Relaxed point defects in Ag2CdSiSe4 (Pmn21)

Each is one defect in a periodic cell, named by the atoms that it adds and removes. Nearby atoms may have rearranged, and its site needn't be the most stable one. Unless it was free, the lattice is the bulk crystal's, which may come from another functional.

Se in place of one Ag atom (Ag11Cd6Se25Si6, charge +1), relaxed in r2SCAN:
48
Lattice="0 7.3476 -6.9251 8.0676 0 -6.9251 -8.0676 -7.3476 -6.9251" pbc="T T T"
Se 2.097 1.181 -17.886
Ag -2.162 -1.308 -17.271
Se 4.067 2.27 -15.181
Se -0.016 2.855 -14.754
Se 0.012 -4.452 -14.744
Se 1.925 -1.217 -14.68
Se -1.769 -1.133 -14.699
Cd -3.785 -2.745 -14.039
Si 0.057 -2.317 -13.963
Cd 4.064 4.665 -13.997
Ag 1.937 1.336 -13.873
Ag -2.142 1.501 -13.905
Se -6.521 0.907 -13.281
Se 0.092 -2.205 -11.678
Se 8.004 5.032 -11.655
Se -3.981 -2.823 -11.384
Se -2.188 -6.134 -11.269
Se -2.157 1.191 -11.304
Se 2.206 1.238 -11.267
Se 3.98 4.514 -11.305
Se 5.901 1.215 -11.218
Si -4.012 -4.939 -10.553
Cd 0.018 2.693 -10.642
Cd -0.248 -4.506 -10.485
Si -3.936 2.384 -10.532
Si 4.047 2.383 -10.52
Ag -2.047 -1.333 -10.356
Ag 2.218 -1.257 -10.353
Ag -5.989 -1.529 -10.319
Ag 2.142 6.17 -10.303
Se -4.241 -5.062 -8.317
Se 4.005 2.257 -8.235
Se 0.013 2.871 -7.926
Se -1.811 -1.199 -7.77
Se 1.891 -1.247 -7.772
Se 6.237 -1.228 -7.795
Se 1.916 6.056 -7.65
Cd -3.939 -2.727 -7.176
Si 0.032 -2.356 -7.032
Ag 1.859 1.295 -6.967
Si -0.042 4.934 -7.005
Ag -1.889 1.343 -6.887
Ag 6.124 1.314 -6.938
Se 0.039 -2.23 -4.742
Se -4.059 -2.893 -4.474
Se 2.204 1.262 -4.387
Cd 0.037 2.632 -3.611
Ag -2.146 -1.36 -3.476

Se in place of one Cd atom (Ag12Cd5Se25Si6, charge +2), loosely relaxed in r2SCAN:
48
Lattice="0 7.3476 -6.9251 8.0676 0 -6.9251 -8.0676 -7.3476 -6.9251" pbc="T T T"
Se 0.015 -2.262 -18.581
Ag -2.125 -1.38 -17.274
Se 4.016 2.278 -15.145
Se 0.017 -4.597 -14.855
Se -0.009 2.886 -14.753
Se -1.846 -1.277 -14.642
Se 1.849 -1.266 -14.599
Si -0.002 -2.486 -14.084
Cd -4.084 -2.729 -14.01
Cd 4.095 4.673 -13.992
Ag -1.934 1.31 -13.819
Ag 1.919 1.364 -13.85
Se 0.142 -2.426 -11.645
Se -3.99 -2.815 -11.294
Se 2.161 1.231 -11.262
Se 3.98 4.493 -11.306
Se -2.207 -6.136 -11.223
Se -5.846 1.151 -11.224
Se -2.15 1.193 -11.237
Se 5.855 1.179 -11.238
Si -4.066 -4.934 -10.478
Se -0.122 -4.526 -10.453
Si -4.006 2.345 -10.503
Si 4.033 2.37 -10.503
Cd 0.008 2.682 -10.525
Ag -1.95 -1.361 -10.408
Ag -5.946 -1.34 -10.292
Ag 2.224 -1.228 -10.303
Ag 2.055 6.042 -10.333
Se -4.027 -5.071 -8.197
Se 3.997 2.23 -8.213
Se -0.031 2.889 -7.855
Se -1.838 -1.183 -7.802
Se 6.225 -1.184 -7.751
Se 1.892 -1.2 -7.726
Se 1.86 6.139 -7.741
Cd -3.959 -2.682 -7.08
Si 0.013 -2.268 -7.03
Si 0.001 5.007 -7.025
Ag -1.941 1.363 -6.891
Ag 1.844 1.373 -6.884
Ag 6.133 1.367 -6.863
Ag -6.129 -6.016 -6.838
Se -0.025 -2.282 -4.756
Se -4.064 -2.89 -4.404
Se 2.213 1.222 -4.306
Cd -0.038 2.647 -3.748
Ag -2.139 -1.351 -3.416

Ag in place of one Se atom (Ag13Cd6Se23Si6, charge +1), loosely relaxed in r2SCAN:
48
Lattice="0 7.3476 -6.9251 8.0676 0 -6.9251 -8.0676 -7.3476 -6.9251" pbc="T T T"
Se 2.192 1.221 -18.104
Ag -2.124 -1.345 -17.399
Se 3.82 2.558 -15.138
Se 0.12 -4.554 -14.775
Se -1.834 -1.37 -14.803
Se 1.816 -1.281 -14.835
Cd -4.064 -2.734 -14.083
Si 0.028 -2.429 -13.975
Cd 4.029 4.919 -13.95
Ag 2.366 0.981 -13.728
Ag -2.328 0.825 -13.563
Se -8.046 -2.282 -11.698
Se 0.028 -2.212 -11.693
Se -3.953 -2.874 -11.382
Se 3.967 4.509 -11.287
Se -2.101 -6.118 -11.182
Se 5.87 1.243 -11.235
Se 2.148 1.263 -11.199
Se -2.19 1.24 -11.062
Cd 0.092 -4.619 -10.629
Cd 0 2.773 -10.555
Si -3.994 -4.975 -10.548
Ag -5.887 -1.357 -10.502
Si -4.06 2.44 -10.482
Si 4.027 2.384 -10.484
Ag 2 6.013 -10.381
Ag 2.165 -1.276 -10.317
Ag -2.094 -1.412 -10.232
Se -3.886 -4.984 -8.218
Se 3.999 2.207 -8.196
Ag -1.243 -4.337 -8.106
Se -0.056 2.884 -7.866
Se 1.757 -1.202 -7.765
Se 6.252 -1.128 -7.769
Se 1.874 6.133 -7.78
Se -1.891 -1.012 -7.696
Cd -4.017 -2.52 -7.08
Si -0.089 -2.428 -7.132
Si 0.004 5.005 -7.058
Ag -6.026 -6.056 -6.856
Ag 1.824 1.335 -6.888
Ag 6.174 1.419 -6.867
Ag -2.169 1.58 -6.899
Se -0.051 -2.261 -4.816
Se -4.054 -2.822 -4.426
Se 2.222 1.224 -4.282
Cd -0.003 2.673 -3.646
Ag -2.104 -1.311 -3.431

Ag in place of one Se atom (Ag13Cd6Se23Si6, charge +3), relaxed in r2SCAN:
48
Lattice="0 7.3476 -6.9251 8.0676 0 -6.9251 -8.0676 -7.3476 -6.9251" pbc="T T T"
Se -0.019 -2.227 -18.628
Ag -2.18 -1.488 -17.34
Se 3.621 2.53 -15.207
Se 0.077 -4.495 -14.853
Se 1.749 -1.266 -14.922
Se -1.927 -1.296 -14.768
Cd -4.067 -2.746 -13.991
Si -0.067 -2.347 -14.029
Cd 4.238 4.741 -13.849
Ag 2.665 0.732 -13.59
Ag -2.149 0.968 -13.544
Se 0.131 -2.366 -11.742
Cd 0.057 -4.95 -11.388
Se -2.167 -6.304 -11.277
Se -3.766 -2.849 -11.312
Se -5.723 1.067 -11.287
Se 5.896 1.286 -11.276
Se 3.866 4.49 -11.25
Se 2.191 1.226 -11.153
Se -2.046 1.316 -11.056
Si -3.914 -4.982 -10.626
Ag -5.846 -1.534 -10.565
Si -4.019 2.397 -10.517
Si 4.054 2.38 -10.455
Cd 0.141 2.789 -10.462
Ag -1.85 -1.255 -10.359
Ag 2.252 -1.312 -10.409
Ag 2.135 6.25 -10.267
Se -3.821 -5.221 -8.284
Se 4.07 2.225 -8.177
Se 1.973 -1.264 -7.791
Se 6.264 -1.177 -7.813
Se -0.101 2.817 -7.811
Se -1.802 -0.997 -7.742
Se 1.873 6.096 -7.721
Ag -2.086 -3.508 -7.319
Si -0.002 4.969 -7.056
Ag 1.898 1.312 -7.002
Ag -6.109 -6.026 -6.919
Cd -5.045 -3.265 -6.926
Ag 6.251 1.368 -6.925
Ag -2.401 1.743 -6.883
Si 0.06 -1.734 -6.797
Se 0.025 -2.097 -4.611
Se -3.963 -2.892 -4.541
Se 2.243 1.317 -4.367
Cd 0.034 2.716 -3.737
Ag -2.185 -1.208 -3.454

Ag in place of one Se atom (Ag13Cd6Se23Si6, charge -1), relaxed in r2SCAN:
48
Lattice="0 7.3476 -6.9251 8.0676 0 -6.9251 -8.0676 -7.3476 -6.9251" pbc="T T T"
Se 2.076 1.316 -18.134
Ag -2.171 -1.327 -17.596
Se -0.005 -4.436 -15.226
Se 3.899 2.412 -15.158
Se 1.899 -1.17 -15.036
Se -1.84 -1.124 -14.998
Si 0.027 -2.324 -14.273
Cd -3.871 -2.598 -14.082
Se -0.028 2.778 -14.149
Cd 4.107 4.773 -14.008
Ag -1.684 -5.815 -13.742
Ag 2.043 1.098 -13.693
Ag -2.206 1.19 -13.749
Ag 0.053 -2.876 -12.019
Se -3.688 -2.776 -11.349
Se 3.746 -2.747 -11.283
Se 5.812 1.181 -11.317
Se 3.91 4.448 -11.34
Se -1.988 -6.044 -11.156
Se 2.161 1.082 -11.066
Se -2.282 1.2 -11.133
Ag -5.726 -1.291 -10.72
Cd -0.025 2.631 -10.667
Si -3.891 -4.909 -10.547
Si 3.997 2.336 -10.5
Si -4.101 2.436 -10.537
Ag 2.183 6.211 -10.29
Cd 0.075 -4.535 -9.901
Ag -1.432 -2.098 -9.946
Ag 1.456 -2.02 -9.932
Se -4.106 -5.002 -8.255
Se 4.132 2.306 -8.207
Se -0.059 2.929 -7.94
Se 6.258 -1.093 -7.746
Se 1.926 6.206 -7.708
Se -1.849 -1.217 -7.555
Se 1.811 -1.179 -7.514
Cd -4.146 -2.607 -7.08
Ag 1.913 1.492 -7.063
Si 0.044 5.042 -7.103
Ag -2.057 1.452 -6.985
Ag -6.375 -5.807 -6.862
Si -0.014 -2.342 -6.715
Se 0.075 5.053 -4.827
Se 2.385 1.281 -4.478
Se -0.031 -2.16 -4.445
Cd 0.048 2.556 -3.972
Ag -2.334 -1.341 -3.395

Ag in place of one Se atom (Ag13Cd6Se23Si6, charge -3), loosely relaxed in r2SCAN:
48
Lattice="0 7.3476 -6.9251 8.0676 0 -6.9251 -8.0676 -7.3476 -6.9251" pbc="T T T"
Se 0.003 -2.184 -18.557
Ag -2.224 -1.344 -17.33
Se 3.59 2.434 -15.12
Se 0.095 -4.641 -14.855
Se 1.874 -1.351 -14.847
Se -1.884 -1.463 -14.746
Ag 1.208 1.227 -14.405
Si 0.067 -2.506 -14.04
Cd 3.827 4.824 -14.01
Cd -4.087 -2.775 -13.912
Ag -1.353 0.697 -13.39
Cd 0.031 2.676 -12.035
Se 0.144 -2.609 -11.816
Se -2.283 -6.245 -11.395
Se -5.791 1.227 -11.364
Se 2.302 1.197 -11.446
Se 3.921 -2.771 -11.267
Se 3.891 4.509 -11.304
Se -3.78 -2.818 -11.238
Se 5.903 1.307 -11.224
Se -2.158 1.283 -10.845
Si -3.922 -4.961 -10.49
Ag -5.802 -1.297 -10.525
Si -4.04 2.423 -10.481
Si 3.983 2.363 -10.529
Ag 1.865 -1.177 -10.312
Cd 0.033 -5.033 -10.182
Ag 2.126 6.179 -10.167
Ag -1.527 -2.479 -9.692
Se -3.612 -5.01 -8.197
Se 3.867 2.249 -8.231
Se -0.086 2.996 -7.981
Ag -0.744 -4.288 -7.773
Se 6.145 -1.189 -7.694
Se 1.658 -1.04 -7.705
Se -2.048 -0.707 -7.647
Se 1.863 6.169 -7.593
Ag -5.806 -5.815 -7.014
Cd -3.912 -2.547 -7.033
Ag 6.064 1.418 -7.044
Si -0.043 4.988 -7.003
Si -0.318 -2.101 -6.926
Ag -2.193 1.866 -6.903
Ag 1.655 1.483 -6.804
Se 0.038 -2.022 -4.585
Se 2.211 1.34 -4.215
Cd -0.023 2.752 -3.658
Ag -2.155 -1.31 -3.394

Ag in place of one Se atom (Ag13Cd6Se23Si6, charge -2, atomic moments summing to 0.6 μB), relaxed in r2SCAN:
48
Lattice="0 7.3476 -6.9251 8.0676 0 -6.9251 -8.0676 -7.3476 -6.9251" pbc="T T T"
Se 0.031 -2.19 -18.572
Ag -2.173 -1.362 -17.322
Se 3.583 2.434 -15.106
Se 0.102 -4.65 -14.812
Se 1.837 -1.332 -14.799
Se -1.896 -1.489 -14.723
Ag 1.202 1.248 -14.31
Si 0.046 -2.521 -14.007
Cd 3.865 4.83 -14.011
Cd -4.122 -2.784 -13.915
Ag -1.429 0.715 -13.438
Cd 0.01 2.564 -11.987
Se 0.152 -2.517 -11.761
Se 2.35 1.206 -11.473
Se -2.22 -6.217 -11.302
Se 3.965 -2.794 -11.264
Se -5.829 1.212 -11.291
Se 3.919 4.535 -11.303
Se -3.797 -2.836 -11.228
Se 5.936 1.323 -11.221
Se -2.207 1.203 -10.868
Si -3.938 -4.969 -10.455
Ag -5.8 -1.33 -10.471
Si -4.043 2.412 -10.46
Si 4.016 2.386 -10.53
Cd 0.043 -4.921 -10.301
Ag 1.987 -1.142 -10.332
Ag 2.017 6.091 -10.249
Ag -1.571 -2.405 -9.683
Se -3.656 -5.01 -8.159
Se 3.891 2.236 -8.233
Se -0.089 3.004 -8.014
Ag -0.792 -4.304 -7.791
Se 6.157 -1.167 -7.716
Se 1.702 -0.989 -7.745
Se 1.857 6.161 -7.656
Se -2.079 -0.685 -7.639
Si -0.28 -2.048 -7.109
Ag -5.841 -5.893 -6.954
Cd -3.949 -2.534 -7.02
Ag 6.065 1.411 -6.971
Si -0.041 4.993 -7.019
Ag -2.181 1.908 -6.889
Ag 1.654 1.536 -6.796
Se -0.015 -2.147 -4.753
Se 2.225 1.298 -4.213
Cd 0.013 2.756 -3.634
Ag -2.099 -1.298 -3.418

Ag in place of one Cd atom (Ag13Cd5Se24Si6, charge -1), relaxed in r2SCAN:
48
Lattice="0 7.3476 -6.9251 8.0676 0 -6.9251 -8.0676 -7.3476 -6.9251" pbc="T T T"
Se 0.006 -2.283 -18.597
Se 2.19 1.229 -18.133
Ag -2.116 -1.307 -17.282
Se 4.018 2.272 -15.132
Se 0.002 -4.477 -14.782
Se -0.003 2.869 -14.818
Se -1.832 -1.207 -14.685
Se 1.872 -1.22 -14.683
Cd -3.989 -2.663 -13.992
Cd 4.054 4.668 -14.03
Si 0.02 -2.355 -13.927
Ag 1.862 1.345 -13.817
Ag -1.897 1.361 -13.798
Se 0.023 -2.315 -11.679
Se -4.058 -2.877 -11.311
Se 4.03 4.482 -11.327
Se -2.197 -6.143 -11.21
Se -2.166 1.189 -11.2
Se 2.188 1.215 -11.212
Se 5.882 1.213 -11.213
Ag -0.014 -4.712 -10.58
Cd -0.012 2.672 -10.577
Si -4.024 -5.005 -10.507
Si -4.038 2.343 -10.51
Si 4.029 2.373 -10.496
Ag -2.07 -1.388 -10.367
Ag -5.935 -1.276 -10.364
Ag 2.099 -1.336 -10.35
Ag 2.133 6.04 -10.338
Se -4.039 -5.082 -8.211
Se 4.022 2.288 -8.207
Se 0.002 2.857 -7.867
Se -1.828 -1.224 -7.755
Se 6.236 -1.21 -7.753
Se 1.861 -1.234 -7.74
Se 1.867 6.12 -7.738
Cd -4.012 -2.68 -7.098
Si 0.012 -2.411 -7.023
Si 0.014 4.97 -7.031
Ag -6.15 -5.996 -6.862
Ag -1.937 1.329 -6.895
Ag 1.902 1.32 -6.886
Ag 6.131 1.367 -6.858
Se 0.015 -2.268 -4.729
Se -4.035 -2.877 -4.399
Se 2.155 1.225 -4.285
Cd -0.009 2.686 -3.604
Ag -2.123 -1.341 -3.426

Cd in place of one Se atom (Ag12Cd7Se23Si6, charge +2), relaxed in r2SCAN:
48
Lattice="0 7.3476 -6.9251 8.0676 0 -6.9251 -8.0676 -7.3476 -6.9251" pbc="T T T"
Se -0.018 -2.277 -18.59
Ag -2.178 -1.499 -17.32
Se 3.734 2.552 -15.192
Se 0.094 -4.516 -14.811
Se -1.798 -1.297 -14.758
Se 1.899 -1.308 -14.842
Cd 0.213 2.553 -14.157
Cd -4.01 -2.732 -14.006
Si 0.066 -2.387 -13.988
Cd 4.131 4.871 -13.921
Ag -2.144 1.023 -13.682
Ag 2.445 0.901 -13.646
Se 0.087 -2.324 -11.703
Cd -0.013 -4.911 -11.437
Se 3.921 -2.821 -11.382
Se -3.851 -2.863 -11.328
Se -5.808 1.101 -11.267
Se 5.803 1.229 -11.26
Se 3.864 4.502 -11.288
Se -2.231 -6.29 -11.228
Se 2.058 1.289 -11.152
Se -2.134 1.33 -11.125
Si -4.09 2.433 -10.554
Si -3.981 -4.971 -10.526
Ag -5.879 -1.472 -10.513
Si 3.99 2.392 -10.489
Ag -1.957 -1.264 -10.366
Cd -0.029 2.902 -10.408
Ag 2.102 -1.248 -10.256
Ag 2.084 6.188 -10.274
Se -3.897 -5.065 -8.222
Se 4.029 2.234 -8.204
Se -1.835 -1.179 -7.755
Se 6.273 -1.131 -7.76
Se -0.158 2.814 -7.765
Se 1.844 -1.165 -7.676
Se 1.878 6.061 -7.703
Cd -3.97 -2.676 -7.119
Ag -6.03 -6.049 -6.959
Si -0.014 4.963 -7.02
Si -0.006 -2.207 -6.86
Ag -2.349 1.441 -6.933
Ag 1.886 1.416 -6.914
Ag 6.216 1.432 -6.87
Se -0.077 -2.051 -4.592
Se 2.196 1.294 -4.302
Cd -0.051 2.656 -3.687
Ag -2.317 -1.286 -3.381

Cd in place of one Se atom (Ag12Cd7Se23Si6, charge -2), loosely relaxed in r2SCAN:
48
Lattice="0 7.3476 -6.9251 8.0676 0 -6.9251 -8.0676 -7.3476 -6.9251" pbc="T T T"
Se -0.048 -2.209 -18.557
Ag -2.269 -1.339 -17.346
Se 3.592 2.359 -15.083
Se 0.133 -4.612 -14.778
Se -1.893 -1.403 -14.751
Se 1.855 -1.365 -14.758
Cd -4.13 -2.709 -13.955
Si 0.004 -2.476 -13.978
Ag 1.41 1.142 -13.986
Cd 3.855 4.769 -13.993
Ag -1.285 0.747 -13.383
Cd 0.117 2.649 -11.945
Se -0.034 -2.519 -11.724
Se -2.303 -6.253 -11.448
Se -5.768 1.131 -11.434
Se -3.914 -2.828 -11.279
Se 3.896 -2.847 -11.254
Se 2.316 1.1 -11.264
Se 3.871 4.459 -11.296
Se 5.926 1.291 -11.201
Se -2.158 1.331 -10.862
Si -3.912 -4.961 -10.506
Cd 0.036 -5.036 -10.5
Si 4.014 2.334 -10.476
Ag -5.911 -1.327 -10.435
Si -4.116 2.363 -10.449
Ag -1.935 -1.296 -10.235
Ag 1.888 -1.343 -10.239
Ag 2.096 6.124 -10.215
Se -3.501 -5.002 -8.228
Se 3.929 2.276 -8.186
Cd -0.421 -4.385 -8.013
Se -0.066 2.954 -7.97
Se 6.129 -1.238 -7.705
Se 1.723 -1.02 -7.657
Se -2.041 -0.845 -7.62
Se 1.81 6.179 -7.633
Ag -5.709 -5.817 -7.09
Ag 6.128 1.359 -7.103
Cd -3.968 -2.631 -7.018
Si -0.056 4.955 -7.003
Si -0.218 -2.113 -6.934
Ag -2.153 1.775 -6.904
Ag 1.721 1.519 -6.76
Se -0.036 -2.083 -4.604
Se 2.208 1.32 -4.166
Cd -0.009 2.751 -3.605
Ag -2.223 -1.301 -3.395

Cd in place of one Se atom (Ag12Cd7Se23Si6, charge -4), loosely relaxed in r2SCAN:
48
Lattice="0 7.3476 -6.9251 8.0676 0 -6.9251 -8.0676 -7.3476 -6.9251" pbc="T T T"
Se 2.171 1.221 -18.141
Ag -2.048 -1.219 -17.604
Se 0.026 -4.556 -15.309
Se 4.201 2.162 -15.086
Se -1.982 -1.335 -14.988
Se 1.589 -1.271 -14.617
Se -0.213 2.555 -14.549
Cd 3.967 4.788 -14.316
Cd -4.031 -2.661 -14.027
Si -0.272 -2.663 -13.869
Ag -1.793 -5.69 -13.804
Ag -2.214 0.969 -13.778
Ag 2.03 1.32 -13.821
Se 5.739 1.198 -11.374
Se 4.028 4.505 -11.434
Se -3.943 -2.712 -11.294
Se -1.939 -5.887 -11.19
Se -2.18 1.052 -11.179
Se 3.983 -2.941 -11.129
Se 0.542 -2.01 -11.093
Se 2.201 1.151 -11.148
Cd 0.007 2.555 -10.663
Si 3.983 2.42 -10.548
Ag 2.043 6.11 -10.538
Si -3.842 -4.83 -10.428
Si -3.991 2.271 -10.427
Cd 0.181 -4.436 -10.27
Ag -1.81 -1.498 -10.246
Ag -5.971 -1.328 -10.231
Ag 1.688 -1.94 -8.874
Se -4.064 -4.965 -8.163
Se 3.976 2.264 -8.229
Se -0.387 3.171 -8.045
Se 1.941 6.24 -7.885
Se -2.205 -1.396 -7.657
Se 6.243 -0.917 -7.728
Si -0.179 -2.479 -7.167
Ag 1.637 1.806 -7.202
Si 0.007 5.214 -7.204
Ag -6.353 -5.871 -6.883
Cd -4.394 -2.646 -6.854
Cd 1.942 -0.77 -6.531
Ag -0.64 0.501 -6.54
Se 0.113 5.041 -4.914
Se -0.128 -2.379 -4.729
Se 2.527 1.358 -4.487
Cd 0.039 2.458 -4.105
Ag -2.174 -1.28 -3.381

Cd in place of one Se atom (Ag12Cd7Se23Si6, charge +1, atomic moments summing to 0.6 μB), loosely relaxed in r2SCAN:
48
Lattice="0 7.3476 -6.9251 8.0676 0 -6.9251 -8.0676 -7.3476 -6.9251" pbc="T T T"
Se -0.019 -2.304 -18.569
Ag -2.154 -1.477 -17.247
Se 3.757 2.542 -15.187
Cd 0.093 2.681 -14.873
Se 0.079 -4.595 -14.768
Se 1.886 -1.369 -14.81
Se -1.801 -1.346 -14.683
Cd -4.031 -2.758 -13.976
Cd 4.069 4.906 -13.963
Si 0.066 -2.477 -13.95
Ag 2.185 0.973 -13.764
Ag -1.967 1.055 -13.683
Se 0.1 -2.406 -11.666
Se 3.893 -2.828 -11.367
Se -2.236 -6.301 -11.265
Se -3.819 -2.886 -11.297
Se -5.739 1.067 -11.305
Se 5.794 1.221 -11.262
Se 3.915 4.526 -11.3
Se 2.067 1.305 -11.221
Se -2.084 1.355 -11.131
Cd 0.035 -4.938 -10.879
Si -3.964 -4.999 -10.493
Ag -5.861 -1.504 -10.51
Si -4.052 2.416 -10.544
Si 3.979 2.399 -10.523
Cd 0.034 2.943 -10.472
Ag -1.91 -1.23 -10.363
Ag 2.052 6.103 -10.267
Ag 2.078 -1.209 -10.242
Se -3.819 -5.063 -8.191
Se 3.97 2.234 -8.232
Se -1.847 -1.107 -7.761
Se 6.266 -1.137 -7.754
Se -0.153 2.844 -7.811
Se 1.829 -1.078 -7.668
Se 1.874 6.071 -7.682
Cd -3.924 -2.639 -7.111
Ag -5.951 -6.013 -6.959
Si -0.018 4.962 -7.004
Si -0.013 -2.251 -6.925
Ag -2.32 1.442 -6.945
Ag 6.116 1.425 -6.881
Ag 1.84 1.485 -6.818
Se -0.094 -2.037 -4.644
Se 2.189 1.278 -4.229
Cd -0.075 2.637 -3.621
Ag -2.331 -1.325 -3.377

Cd in place of one Se atom (Ag12Cd7Se23Si6, charge -1, atomic moments summing to 0.5 μB), relaxed in r2SCAN:
48
Lattice="0 7.3476 -6.9251 8.0676 0 -6.9251 -8.0676 -7.3476 -6.9251" pbc="T T T"
Se -0.04 -2.211 -18.572
Ag -2.231 -1.381 -17.305
Se 3.615 2.364 -15.08
Se 0.12 -4.637 -14.743
Se -1.896 -1.437 -14.71
Se 1.844 -1.375 -14.712
Cd -4.161 -2.745 -13.969
Si 0.002 -2.507 -13.955
Ag 1.42 1.151 -13.97
Cd 3.891 4.785 -14.002
Ag -1.317 0.785 -13.452
Cd 0.108 2.563 -11.827
Se -0.021 -2.422 -11.674
Se -2.263 -6.245 -11.348
Se -3.956 -2.855 -11.281
Se 3.934 -2.84 -11.253
Se -5.819 1.142 -11.34
Se 2.345 1.101 -11.312
Se 3.885 4.483 -11.305
Se 5.945 1.301 -11.218
Se -2.202 1.276 -10.93
Cd 0.003 -4.929 -10.667
Si -3.946 -4.968 -10.467
Si 4.038 2.358 -10.499
Ag -5.931 -1.36 -10.384
Si -4.116 2.384 -10.438
Ag 2.02 6.067 -10.251
Ag -2.028 -1.323 -10.232
Ag 1.983 -1.314 -10.238
Se -3.553 -5.01 -8.189
Se 3.93 2.248 -8.211
Cd -0.407 -4.4 -7.978
Se -0.061 2.977 -8.025
Se 6.145 -1.21 -7.731
Se 1.766 -0.963 -7.674
Se 1.819 6.178 -7.663
Se -2.042 -0.832 -7.645
Si -0.177 -2.061 -7.055
Ag -5.752 -5.874 -7.014
Cd -3.957 -2.624 -7.011
Ag 6.097 1.354 -7.017
Si -0.053 4.967 -7.021
Ag -2.107 1.796 -6.908
Ag 1.693 1.585 -6.742
Se -0.049 -2.169 -4.726
Se 2.207 1.286 -4.168
Cd 0.007 2.756 -3.592
Ag -2.155 -1.293 -3.424

Cd in place of one Ag atom (Ag11Cd7Se24Si6, charge +1), loosely relaxed in r2SCAN:
48
Lattice="0 7.3476 -6.9251 8.0676 0 -6.9251 -8.0676 -7.3476 -6.9251" pbc="T T T"
Se -0.003 -2.258 -18.598
Se 2.16 1.235 -18.174
Ag -2.138 -1.353 -17.284
Se 4.014 2.252 -15.155
Se -0.034 -4.52 -14.786
Se 0.003 2.854 -14.783
Se -1.812 -1.239 -14.695
Se 1.875 -1.24 -14.686
Cd -3.963 -2.697 -14
Cd 4.05 4.651 -14.032
Si 0.035 -2.376 -13.945
Ag -1.876 1.297 -13.785
Ag 1.902 1.321 -13.812
Se 0.028 -2.278 -11.67
Se -4.051 -2.863 -11.314
Se 4.019 4.478 -11.337
Se -2.204 -6.147 -11.201
Se -2.185 1.195 -11.212
Se 2.176 1.218 -11.221
Se 5.869 1.202 -11.223
Cd 0 2.675 -10.569
Si -4.056 -4.98 -10.514
Cd -0.061 -4.648 -10.529
Si -4.015 2.38 -10.509
Si 4.023 2.372 -10.503
Ag -2.104 -1.354 -10.359
Ag -5.962 -1.319 -10.355
Ag 2.116 6.025 -10.391
Ag 2.119 -1.294 -10.324
Se -3.975 -5.034 -8.192
Se 3.987 2.28 -8.21
Se 0.01 2.881 -7.869
Se -1.809 -1.188 -7.774
Se 6.219 -1.206 -7.768
Se 1.873 6.107 -7.771
Se 1.871 -1.23 -7.735
Cd -3.963 -2.601 -7.068
Cd -6.103 -6.025 -6.975
Si 0.017 -2.372 -7.031
Si -0.02 4.983 -7.029
Ag 1.873 1.312 -6.883
Ag 6.064 1.319 -6.873
Ag -1.918 1.366 -6.892
Se -0.01 -2.281 -4.747
Se -4.061 -2.859 -4.396
Se 2.16 1.222 -4.271
Cd -0.039 2.673 -3.689
Ag -2.122 -1.337 -3.437

Cd in place of one Si atom (Ag12Cd7Se24Si5, charge -2), relaxed in r2SCAN:
48
Lattice="0 7.3476 -6.9251 8.0676 0 -6.9251 -8.0676 -7.3476 -6.9251" pbc="T T T"
Se 0.018 -2.288 -18.527
Ag -2.139 -1.329 -17.265
Se 4.051 2.407 -15.17
Se -0.017 2.488 -14.899
Se -0.019 -4.528 -14.788
Se -1.867 -1.277 -14.669
Se 1.819 -1.281 -14.675
Cd 4.042 4.806 -14.067
Cd -4.003 -2.717 -13.991
Si -0.01 -2.413 -13.946
Ag 2.012 1.297 -13.864
Ag -1.986 1.276 -13.78
Se 0.023 -2.346 -11.667
Se 4.033 4.508 -11.351
Se -2.233 -6.166 -11.259
Se -4.064 -2.896 -11.327
Se -5.816 1.195 -11.257
Se 2.169 1.303 -11.264
Se -2.136 1.249 -11.2
Se 5.862 1.19 -11.188
Si -4.053 -5 -10.493
Cd 0.012 -4.762 -10.534
Si -4.001 2.395 -10.52
Si 4.029 2.405 -10.527
Cd 0 2.79 -10.479
Ag -2.114 -1.337 -10.423
Ag 2.198 -1.248 -10.44
Ag -5.928 -1.298 -10.329
Ag 2.153 6.023 -10.243
Se -4.051 -5.084 -8.219
Se 4.007 2.305 -8.243
Se -2.104 -1.079 -7.876
Se 2.085 -1.061 -7.885
Se 6.305 -1.189 -7.681
Se -0.002 2.843 -7.749
Se 1.911 6.112 -7.643
Cd -3.997 -2.651 -7.16
Cd 0.002 -2.429 -7.076
Si 0.045 4.965 -6.969
Ag -6.155 -6.002 -6.906
Ag -2.006 1.329 -6.865
Ag 1.926 1.315 -6.851
Ag 6.085 1.356 -6.911
Se -4.034 -2.873 -4.474
Se 0.008 -2.176 -4.471
Se 2.163 1.201 -4.253
Cd -0.03 2.641 -3.632
Ag -2.17 -1.364 -3.333

Cd in place of one Si atom (Ag12Cd7Se24Si5, charge -1, atomic moments summing to 0.7 μB), relaxed in r2SCAN:
48
Lattice="0 7.3476 -6.9251 8.0676 0 -6.9251 -8.0676 -7.3476 -6.9251" pbc="T T T"
Se 0.005 -2.274 -18.529
Ag -2.161 -1.35 -17.267
Se 4.033 2.418 -15.161
Se -0.02 2.485 -14.893
Se -0.003 -4.532 -14.78
Se -1.858 -1.285 -14.675
Se 1.821 -1.28 -14.682
Cd 4.076 4.824 -14.061
Cd -4.004 -2.722 -13.988
Si 0 -2.417 -13.941
Ag 2.018 1.287 -13.876
Ag -1.978 1.251 -13.782
Se 0.034 -2.344 -11.657
Se -2.233 -6.184 -11.264
Se -4.065 -2.899 -11.323
Se 2.165 1.292 -11.264
Se 3.999 4.502 -11.348
Se -5.814 1.208 -11.25
Se 5.868 1.201 -11.188
Se -2.117 1.267 -11.196
Cd -0.011 -4.779 -10.553
Si -4.044 -5.007 -10.498
Si -3.997 2.4 -10.515
Si 4.03 2.394 -10.52
Cd 0.027 2.788 -10.454
Ag -2.118 -1.332 -10.44
Ag 2.191 -1.237 -10.441
Ag -5.931 -1.294 -10.341
Ag 2.145 6.035 -10.236
Se -4.023 -5.088 -8.216
Se 4.001 2.29 -8.235
Se -2.126 -1.058 -7.892
Se 2.067 -1.086 -7.88
Se 6.321 -1.179 -7.703
Se 0.002 2.835 -7.743
Se 1.914 6.114 -7.64
Cd -4.01 -2.647 -7.167
Cd -0.051 -2.422 -7.08
Si 0.05 4.961 -6.967
Ag -6.133 -5.998 -6.904
Ag -2.018 1.338 -6.862
Ag 6.094 1.364 -6.913
Ag 1.937 1.296 -6.85
Se -4.026 -2.858 -4.471
Se 0.009 -2.171 -4.471
Se 2.156 1.205 -4.25
Cd -0.027 2.659 -3.624
Ag -2.177 -1.364 -3.347
